Relaxed crystal structures

SrAcS2F (P4/nmm), relaxed in r2SCAN+rVV10:
{"group": "P4/nmm", "origin": 2, "cell": {"a": 4.229, "c": 13.083}, "sites": [["Ac", "2c", 0.25, 0.25, 0.1231], ["Sr", "2c", 0.25, 0.25, 0.6085], ["S", "2c", 0.25, 0.25, 0.3762], ["S", "2c", 0.25, 0.25, 0.8253], ["F", "2a", 0.75, 0.25, 0]]}

RaSrSF2 (P4/nmm), relaxed in r2SCAN+rVV10:
{"group": "P4/nmm", "origin": 2, "cell": {"a": 4.199, "c": 12.88}, "sites": [["Ra", "2c", 0.25, 0.25, 0.1283], ["Sr", "2c", 0.25, 0.25, 0.6182], ["S", "2c", 0.25, 0.25, 0.3826], ["F", "2c", 0.25, 0.25, 0.808], ["F", "2a", 0.75, 0.25, 0]]}

RaSrSF2 (P4/nmm), relaxed in r2SCAN+rVV10:
{"group": "P4/nmm", "origin": 2, "cell": {"a": 4.028, "c": 13.455}, "sites": [["Sr", "2c", 0.25, 0.25, 0.1045], ["Ra", "2c", 0.25, 0.25, 0.3699], ["S", "2c", 0.25, 0.25, 0.772], ["F", "2a", 0.75, 0.25, 0], ["F", "2b", 0.75, 0.25, 0.5]]}

BaSrSF2 (P4/nmm), relaxed in r2SCAN+rVV10:
{"group": "P4/nmm", "origin": 2, "cell": {"a": 3.978, "c": 13.203}, "sites": [["Sr", "2c", 0.25, 0.25, 0.1082], ["Ba", "2c", 0.25, 0.25, 0.3743], ["S", "2c", 0.25, 0.25, 0.7649], ["F", "2a", 0.75, 0.25, 0], ["F", "2b", 0.75, 0.25, 0.5]]}
